Relaxed structures: Fm-3m SrS(100) on Pm-3m KMnF3(100)

2 cells of SrS(100) on 1 of KMnF3(100), with [010] along [011]; the film is strained by −2.5% and −2.5% in the plane and +1.0% along its normal. The learned potential PET-MAD placed the film on the substrate, for up to three pairs of terminations. DFT then relaxed up to 6 Å on each side of the interface, with the rest of the substrate held and the rest of the film rigid, and the same atoms of each slab alone.

The interface (30 F, 10 K, 10 Mn, 12 S and 12 Sr atoms), relaxed in r2SCAN+rVV10:
74
Lattice="5.8731 0 0 0 5.8731 0 0 0 50.4" pbc="T T F"
F 5.864 0.002 7.49
F 2.938 2.936 7.491
K 2.943 0.005 7.703
K 0 2.938 7.704
Mn 2.935 2.936 9.437
Mn 5.872 5.872 9.436
F 1.47 1.468 9.494
F 4.404 1.468 9.496
F 1.469 4.408 9.49
F 4.406 4.405 9.494
F 0.002 0 11.428
F 2.935 2.936 11.43
K 2.934 0.001 11.48
K 5.871 2.937 11.482
Mn 0 0 13.404
F 1.468 1.468 13.404
F 4.405 1.468 13.404
Mn 2.937 2.937 13.404
F 1.468 4.405 13.404
F 4.405 4.405 13.404
F 0 0 15.48
K 2.937 0 15.48
K 0 2.937 15.48
F 2.937 2.937 15.48
Mn 0 0 17.556
F 1.468 1.468 17.556
F 4.405 1.468 17.556
Mn 2.937 2.937 17.556
F 1.468 4.405 17.556
F 4.405 4.405 17.556
F 0 0 19.633
K 2.937 0 19.633
K 0 2.937 19.633
F 2.937 2.937 19.633
Mn 0.002 0.001 21.685
F 1.457 1.482 21.653
F 4.394 1.456 21.654
Mn 2.939 2.937 21.685
F 1.484 4.418 21.653
F 4.42 4.393 21.655
K 2.938 0 23.598
K 0.004 2.938 23.598
F 0.007 0.001 23.75
F 2.939 2.937 23.75
F 1.873 1.07 25.729
F 4.81 1.869 25.727
F 1.074 4.006 25.728
F 4.01 4.806 25.727
Mn 0.005 0.001 25.817
Mn 2.942 2.938 25.817
Sr 2.941 0 27.908
Sr 0.005 2.936 27.908
S 0.004 0 28.219
S 2.942 2.936 28.219
S 0.004 2.933 31.054
Sr 2.94 2.933 31.128
Sr 0.004 5.87 31.128
S 2.94 5.87 31.054
Sr 0.004 2.933 34.12
S 2.941 2.933 34.12
S 0.004 5.87 34.12
Sr 2.941 5.87 34.12
S 0.004 2.933 37.163
Sr 2.941 2.933 37.163
Sr 0.004 5.87 37.163
S 2.941 5.87 37.163
S 0.009 0.001 40.19
Sr 0.008 2.935 40.208
S 2.945 2.937 40.19
Sr 2.945 5.872 40.208
S 2.945 -0.001 43.221
S 0.009 2.936 43.221
Sr 2.945 2.934 43.177
Sr 0.009 5.871 43.177

The strained slab of Fm-3m SrS(100) alone (12 S and 12 Sr atoms), relaxed in r2SCAN+rVV10:
24
Lattice="5.8731 0 0 0 5.8731 0 0 0 28.8" pbc="T T F"
S 2.953 2.934 6.82
S 0.016 5.871 6.82
Sr 0.016 2.933 6.866
Sr 2.953 5.87 6.865
Sr 2.95 2.934 9.835
Sr 0.014 5.87 9.835
S 0.013 2.935 9.853
S 2.95 5.872 9.853
Sr 0.012 2.933 12.88
S 2.949 2.933 12.88
S 0.012 5.87 12.88
Sr 2.949 5.87 12.88
S 0.012 2.933 15.923
Sr 2.949 2.933 15.923
Sr 0.012 5.87 15.923
S 2.949 5.87 15.923
S 0.017 0.001 18.949
S 2.953 2.937 18.949
Sr 0.016 2.935 18.967
Sr 2.953 5.872 18.967
Sr 2.953 2.934 21.936
Sr 0.017 5.871 21.936
S 2.954 -0.001 21.98
S 0.017 2.936 21.98

The interface (30 F, 10 K, 10 Mn, 12 S and 12 Sr atoms), relaxed in r2SCAN+rVV10:
74
Lattice="5.8731 0 0 0 5.8731 0 0 0 50.4" pbc="T T F"
F 1.468 1.473 7.241
F 4.406 1.469 7.239
F 1.464 4.411 7.24
F 4.401 4.406 7.24
Mn 5.871 0.001 7.292
Mn 2.934 2.937 7.292
K 2.941 0.003 9.18
K 0 2.944 9.183
F 5.87 0 9.251
F 2.935 2.936 9.251
Mn 5.872 -0.001 11.225
F 1.467 1.47 11.222
F 4.403 1.468 11.222
Mn 2.934 2.935 11.225
F 1.468 4.409 11.221
F 4.407 4.403 11.222
F 0 0 13.193
K 2.937 0 13.193
K 0 2.937 13.193
F 2.937 2.937 13.193
Mn 0 0 15.27
F 1.468 1.468 15.27
F 4.405 1.468 15.27
Mn 2.937 2.937 15.27
F 1.468 4.405 15.27
F 4.405 4.405 15.27
F 0 0 17.346
K 2.937 0 17.346
K 0 2.937 17.346
F 2.937 2.937 17.346
Mn 0 0 19.422
F 1.468 1.468 19.422
F 4.405 1.468 19.422
Mn 2.937 2.937 19.422
F 1.468 4.405 19.422
F 4.405 4.405 19.422
K 0.001 2.936 21.417
K 2.935 5.872 21.417
F 0.003 -0.001 21.473
F 2.935 2.937 21.473
F 1.467 1.466 23.44
F 4.403 1.468 23.437
F 1.469 4.402 23.44
F 4.406 4.405 23.437
Mn 2.937 2.935 23.541
Mn 0 5.872 23.541
K 5.872 2.935 25.23
K 2.936 5.871 25.23
F 0.001 0.001 25.616
F 2.94 2.938 25.616
Sr 0.002 0.002 28.155
S 2.938 0.002 28.2
S 0.002 2.938 28.2
Sr 2.938 2.938 28.155
S 0.001 0.003 31.177
Sr 2.937 0.003 31.19
Sr 0.001 2.939 31.19
S 2.937 2.939 31.177
Sr 0.002 0.003 34.211
S 2.938 0.003 34.211
S 0.002 2.939 34.211
Sr 2.938 2.939 34.211
S 0.002 0.003 37.253
Sr 2.938 0.003 37.253
Sr 0.002 2.939 37.253
S 2.938 2.939 37.253
Sr 0.006 0.005 40.298
S 2.943 0.007 40.28
S 0.006 2.944 40.28
Sr 2.942 2.942 40.298
S 0.006 0.006 43.311
Sr 2.943 0.004 43.267
Sr 0.006 2.941 43.267
S 2.943 2.942 43.311
